Relaxed structures: Pm-3m RbAu(110) on I-42d CuGaS2(101)

4 cells of RbAu(110) on 3 of CuGaS2(101), with [1-1-2] along [1-3-1]; the film is strained by +2.5% and −1.7% in the plane and +0.4% along its normal. The learned potential PET-MAD placed the film on the substrate, for up to three pairs of terminations. DFT then relaxed up to 6 Å on each side of the interface, with the rest of the substrate held and the rest of the film rigid, and the same atoms of each slab alone.

The interface (32 Au, 30 Cu, 30 Ga, 32 Rb and 60 S atoms), relaxed in r2SCAN+rVV10:
184
Lattice="7.9583 5.8653 0 -7.9583 5.8653 0 0 0 60.48" pbc="T T F"
S -1.647 1.563 7.688
S -4.299 7.428 7.688
S 1.006 7.428 7.688
Cu -0.073 0.267 8.243
Cu -2.726 6.132 8.243
Cu 2.58 6.132 8.243
Cu -0.305 2.854 8.895
Cu -2.958 8.719 8.895
Cu 2.348 8.719 8.895
S -6.537 4.95 9.195
S -1.231 4.95 9.195
S 4.074 4.95 9.195
Ga -5.22 6.821 9.646
Ga 0.085 6.821 9.646
Ga 5.391 6.821 9.646
S 1.361 2.685 10.351
S -1.292 8.55 10.351
S 4.013 8.55 10.351
Ga -2.66 4.486 10.941
Ga 2.645 4.486 10.941
Ga -0.008 10.351 10.941
S -3.987 6.245 11.525
S 1.318 6.245 11.525
S 6.624 6.245 11.525
Cu 0.001 2.138 12.102
Cu -2.652 8.004 12.102
Cu 2.654 8.004 12.102
S -1.324 3.899 12.702
S 3.982 3.899 12.702
S 1.329 9.764 12.702
Cu -5.306 5.665 13.293
Cu 0 5.665 13.293
Cu 5.306 5.665 13.293
S 1.326 1.565 13.882
S -1.326 7.43 13.882
S 3.979 7.43 13.882
Ga -2.653 3.332 14.476
Ga 2.653 3.332 14.476
Ga 0 9.197 14.476
S -3.982 5.098 15.068
S 1.324 5.098 15.068
S 6.629 5.098 15.068
Ga 0 0.999 15.659
Ga -2.653 6.865 15.659
Ga 2.653 6.865 15.659
S -1.326 2.767 16.253
S -3.979 8.632 16.253
S 1.326 8.632 16.253
Cu -5.306 4.532 16.842
Cu 0 4.532 16.842
Cu 5.306 4.532 16.842
S -6.629 6.298 17.433
S -1.324 6.298 17.433
S 3.982 6.298 17.433
Cu -2.653 2.199 18.025
Cu 2.653 2.199 18.025
Cu 0 8.065 18.025
S -3.979 3.964 18.614
S 1.326 3.964 18.614
S -1.326 9.83 18.614
Ga -2.653 5.732 19.208
Ga 2.653 5.732 19.208
Ga 0 11.597 19.208
S -1.329 1.633 19.799
S -3.982 7.498 19.799
S 1.324 7.498 19.799
Ga 0 3.399 20.391
Ga -2.653 9.264 20.391
Ga 2.653 9.264 20.391
S -6.632 5.166 20.985
S -1.326 5.166 20.985
S 3.979 5.166 20.985
Cu -5.306 6.931 21.574
Cu 0 6.932 21.574
Cu 5.306 6.931 21.574
S 1.329 2.832 22.165
S -1.324 8.698 22.165
S 3.982 8.698 22.165
Cu -2.653 4.599 22.757
Cu 2.653 4.599 22.757
Cu 0 10.464 22.757
S -3.979 6.364 23.346
S 1.326 6.364 23.346
S 6.632 6.364 23.346
Ga 0 2.266 23.94
Ga -2.653 8.131 23.94
Ga 2.653 8.131 23.94
S -1.329 4.032 24.531
S 3.977 4.032 24.531
S 1.324 9.898 24.531
Ga -5.31 5.802 25.113
Ga 0.009 5.802 25.118
Ga 5.312 5.798 25.139
S 1.324 1.701 25.726
S -1.331 7.558 25.707
S 3.971 7.55 25.73
Cu -2.667 3.462 26.289
Cu 2.683 3.454 26.324
Cu -0.011 9.317 26.291
S -3.978 5.24 26.87
S 1.363 5.245 26.862
S 6.641 5.215 26.909
Cu -0.019 1.132 27.505
Cu -2.656 7.003 27.484
Cu 2.695 6.992 27.579
S 1.301 8.746 28.043
S -1.337 2.905 28.055
S -3.95 8.762 28.096
Ga -5.358 4.665 28.598
Ga -0.022 4.705 28.592
Ga 5.369 4.663 28.744
S -1.321 6.427 29.227
S -6.667 6.422 29.281
S 4.035 6.436 29.357
Ga -2.696 2.434 29.831
Ga 2.536 2.379 29.755
Ga 0.085 8.103 29.934
S 1.337 4.179 30.295
S -4.129 4.104 30.398
S -1.364 9.813 30.501
Au 1.643 7.847 31.789
Au -1.638 2.349 32.113
Rb -2.238 5.838 32.201
Au -4.75 7.995 32.227
Rb -6.863 5.233 32.293
Rb 4.501 5.368 32.384
Rb 1.062 4.812 33.202
Au 3.673 8.713 33.261
Au -4.2 4.927 35.152
Au -0.73 10.775 35.435
Rb 1.359 1.826 35.532
Au -1.216 4.923 35.516
Rb -2.706 7.999 35.53
Rb 1.316 7.97 35.526
Au 3.282 4.876 35.676
Rb 5.356 7.689 35.719
Au -0.72 1.998 38.418
Rb -6.688 4.931 38.418
Rb -2.709 4.931 38.418
Rb 1.27 4.931 38.418
Rb 5.249 4.931 38.418
Au -4.699 7.863 38.418
Au -0.719 7.863 38.418
Au 3.26 7.863 38.418
Rb -2.709 1.998 41.292
Rb 1.27 1.998 41.292
Au -4.699 4.931 41.292
Au -0.72 4.931 41.292
Au 3.26 4.931 41.292
Rb -2.709 7.863 41.292
Rb 1.27 7.863 41.292
Au -0.719 10.796 41.292
Au -0.72 1.998 44.166
Rb -6.688 4.931 44.166
Rb -2.709 4.931 44.166
Rb 1.27 4.931 44.166
Rb 5.249 4.931 44.166
Au -4.699 7.863 44.166
Au -0.719 7.863 44.166
Au 3.26 7.863 44.166
Rb -2.709 1.998 47.04
Rb 1.27 1.998 47.04
Au -4.699 4.931 47.04
Au -0.72 4.931 47.04
Au 3.26 4.931 47.04
Rb -2.709 7.863 47.04
Rb 1.27 7.863 47.04
Au -0.719 10.796 47.04
Au -0.723 2 49.916
Rb -6.688 4.935 49.877
Rb -2.709 4.935 49.877
Rb 1.271 4.935 49.877
Rb 5.25 4.935 49.877
Au -4.703 7.866 49.916
Au -0.723 7.866 49.916
Au 3.256 7.866 49.916
Au -4.705 4.936 52.646
Au -0.726 4.936 52.646
Au 3.253 4.936 52.646
Au -0.726 10.801 52.646
Rb -2.711 2.002 52.777
Rb 1.268 2.002 52.777
Rb -2.712 7.867 52.777
Rb 1.268 7.867 52.777

The strained slab of Pm-3m RbAu(110) alone (32 Au and 32 Rb atoms), relaxed in r2SCAN+rVV10:
64
Lattice="7.9583 5.8653 0 -7.9583 5.8653 0 0 0 33.6" pbc="T T F"
Rb -2.705 4.913 6.751
Rb 1.277 4.913 6.752
Rb 5.257 4.915 6.755
Rb 1.278 10.78 6.757
Au -0.713 1.985 6.89
Au -0.714 7.848 6.883
Au 3.257 7.848 6.889
Au -4.697 7.852 6.889
Au -4.691 4.912 9.608
Au -0.717 4.91 9.604
Au 3.266 4.915 9.606
Au -0.712 10.784 9.608
Rb 1.28 1.983 9.667
Rb -2.697 7.845 9.662
Rb 1.272 7.843 9.664
Rb 5.255 7.843 9.664
Au -0.71 1.971 12.489
Rb -2.7 4.903 12.489
Rb 1.279 4.903 12.489
Rb 5.258 4.903 12.489
Au -4.689 7.836 12.489
Au -0.71 7.836 12.489
Au 3.269 7.836 12.489
Rb 1.279 10.768 12.489
Rb 1.279 1.97 15.363
Au -4.689 4.903 15.363
Au -0.71 4.903 15.363
Au 3.269 4.903 15.363
Rb -2.7 7.836 15.363
Rb 1.279 7.836 15.363
Rb 5.258 7.836 15.363
Au -0.71 10.768 15.363
Au -0.71 1.971 18.237
Rb -2.7 4.903 18.237
Rb 1.279 4.903 18.237
Rb 5.258 4.903 18.237
Au -4.689 7.836 18.237
Au -0.71 7.836 18.237
Au 3.269 7.836 18.237
Rb 1.279 10.768 18.237
Rb 1.279 1.97 21.111
Au -4.689 4.903 21.111
Au -0.71 4.903 21.111
Au 3.269 4.903 21.111
Rb -2.7 7.836 21.111
Rb 1.279 7.836 21.111
Rb 5.258 7.836 21.111
Au -0.71 10.768 21.111
Rb -2.699 4.907 23.948
Rb 1.28 4.907 23.948
Rb 5.259 4.907 23.948
Rb 1.28 10.773 23.948
Au -0.714 1.973 23.987
Au -4.693 7.838 23.987
Au -0.714 7.838 23.987
Au 3.265 7.838 23.987
Au -4.696 4.908 26.717
Au -0.717 4.908 26.717
Au 3.262 4.908 26.717
Au -0.717 10.774 26.717
Rb 1.277 1.974 26.849
Rb -2.702 7.84 26.849
Rb 1.277 7.84 26.849
Rb 5.256 7.84 26.849

The interface (32 Au, 30 Cu, 30 Ga, 32 Rb and 60 S atoms), relaxed in r2SCAN+rVV10:
184
Lattice="7.9583 5.8653 0 -7.9583 5.8653 0 0 0 60.48" pbc="T T F"
S -6.631 5.031 7.769
S -1.326 5.031 7.769
S 3.98 5.031 7.769
S 1.266 2.735 8.756
S -1.387 8.601 8.756
S 3.919 8.601 8.756
Ga -5.686 6.636 8.894
Ga -0.381 6.636 8.894
Ga 4.925 6.636 8.894
Ga -2.661 4.394 9.448
Ga 2.645 4.394 9.448
Ga -0.008 10.259 9.448
S -3.904 6.236 10.177
S 1.401 6.236 10.177
S 6.707 6.236 10.177
Cu 0.099 2.175 10.637
Cu -2.554 8.04 10.637
Cu 2.752 8.04 10.637
S -1.339 3.873 11.278
S 3.967 3.873 11.278
S 1.314 9.738 11.278
Cu -5.339 5.646 11.859
Cu -0.033 5.646 11.859
Cu 5.272 5.646 11.859
S 1.327 1.569 12.471
S -1.326 7.435 12.471
S 3.98 7.435 12.471
Ga -2.653 3.332 13.061
Ga 2.653 3.332 13.061
Ga 0 9.197 13.061
S -3.982 5.098 13.652
S 1.324 5.098 13.652
S 6.629 5.098 13.652
Ga 0 0.999 14.244
Ga -2.653 6.865 14.244
Ga 2.653 6.865 14.244
S -1.326 2.767 14.837
S -3.979 8.632 14.837
S 1.326 8.632 14.837
Cu -5.306 4.532 15.427
Cu 0 4.532 15.427
Cu 5.306 4.532 15.427
S -6.629 6.298 16.018
S -1.324 6.298 16.018
S 3.982 6.298 16.018
Cu -2.653 2.199 16.61
Cu 2.653 2.199 16.61
Cu 0 8.065 16.61
S -3.979 3.964 17.199
S 1.326 3.964 17.199
S -1.326 9.83 17.199
Ga -2.653 5.732 17.792
Ga 2.653 5.732 17.792
Ga 0 11.597 17.792
S -1.329 1.633 18.384
S -3.982 7.498 18.384
S 1.324 7.498 18.384
Ga 0 3.399 18.975
Ga -2.653 9.264 18.975
Ga 2.653 9.264 18.975
S -6.632 5.166 19.569
S -1.326 5.166 19.569
S 3.979 5.166 19.569
Cu -5.306 6.931 20.158
Cu 0 6.932 20.158
Cu 5.306 6.931 20.158
S 1.329 2.832 20.75
S -1.324 8.698 20.75
S 3.982 8.698 20.75
Cu -2.653 4.599 21.341
Cu 2.653 4.599 21.341
Cu 0 10.464 21.341
S -3.979 6.364 21.931
S 1.326 6.364 21.931
S 6.632 6.364 21.931
Ga 0 2.266 22.524
Ga -2.653 8.131 22.524
Ga 2.653 8.131 22.524
S -1.329 4.032 23.116
S 3.977 4.032 23.116
S 1.324 9.898 23.116
Ga -5.306 5.798 23.707
Ga 0 5.798 23.707
Ga 5.306 5.799 23.707
S 1.326 1.701 24.301
S -1.326 7.566 24.301
S 3.979 7.566 24.301
Cu -2.653 3.466 24.89
Cu 2.653 3.466 24.89
Cu 0 9.331 24.89
S -3.97 5.23 25.491
S 1.335 5.225 25.477
S 6.65 5.231 25.475
Cu -0.022 1.149 26.069
Cu -2.627 6.98 26.102
Cu 2.659 6.988 26.087
S -3.935 8.784 26.612
S 1.329 8.762 26.643
S -1.351 2.911 26.666
Ga 0.01 4.634 27.248
Ga -5.293 4.626 27.269
Ga 5.36 4.639 27.275
S -6.583 6.446 27.773
S 4.055 6.436 27.805
S -1.237 6.453 27.838
Ga 2.729 2.336 28.39
Ga -2.611 2.359 28.505
Ga 0.142 8.197 28.522
S 1.334 4.052 29.039
S -4.039 4.064 29.125
Cu -2.982 6.026 29.072
Cu 2.321 6.058 29.074
S -1.247 9.982 29.092
Cu -0.283 0.321 29.167
S -4.117 7.567 30.189
S -1.542 1.714 30.345
S 1.282 7.566 30.323
Cu 0.28 2.891 30.638
Cu -2.523 8.999 30.589
Cu 2.878 9.048 30.976
Rb -1.006 5.9 32.041
Rb 3.417 5.91 32.302
Rb 7.436 5.81 32.666
Au -3.341 3.429 32.871
Au 1.125 3.394 32.934
Rb -4.834 6.396 32.89
Au -2.549 9.184 33.088
Au 1.694 9.336 33.226
Au 1.301 5.131 35.132
Au -2.624 5.157 35.149
Au 5.309 5.107 35.314
Rb -0.78 2.349 35.518
Au -6.706 5.204 35.51
Rb -0.59 8.076 35.533
Rb 3.335 8.066 35.687
Rb -4.679 8.253 35.701
Au -2.676 2.388 38.358
Au 1.303 2.388 38.358
Rb -4.665 5.321 38.358
Rb -0.686 5.321 38.358
Rb 3.293 5.321 38.358
Au -2.676 8.254 38.358
Au 1.303 8.254 38.358
Rb -0.686 11.186 38.358
Rb -0.686 2.388 41.232
Au -6.655 5.321 41.232
Au -2.676 5.321 41.232
Au 1.303 5.321 41.232
Au 5.283 5.321 41.232
Rb -4.665 8.254 41.232
Rb -0.686 8.254 41.232
Rb 3.293 8.254 41.232
Au -2.676 2.388 44.107
Au 1.303 2.388 44.107
Rb -4.665 5.321 44.107
Rb -0.686 5.321 44.107
Rb 3.293 5.321 44.107
Au -2.676 8.254 44.107
Au 1.303 8.254 44.107
Rb -0.686 11.186 44.107
Rb -0.686 2.388 46.981
Au -6.655 5.321 46.981
Au -2.676 5.321 46.981
Au 1.303 5.321 46.981
Au 5.283 5.321 46.981
Rb -4.665 8.254 46.981
Rb -0.686 8.254 46.981
Rb 3.293 8.254 46.981
Rb -4.665 5.325 49.817
Rb -0.686 5.325 49.817
Rb 3.293 5.325 49.817
Rb -0.686 11.19 49.817
Au -2.68 2.391 49.856
Au 1.299 2.391 49.856
Au -2.68 8.256 49.856
Au 1.299 8.256 49.856
Au -6.662 5.326 52.587
Au -2.683 5.326 52.587
Au 1.297 5.326 52.587
Au 5.276 5.326 52.587
Rb -0.689 2.392 52.718
Rb -4.668 8.257 52.718
Rb -0.689 8.257 52.718
Rb 3.29 8.257 52.718
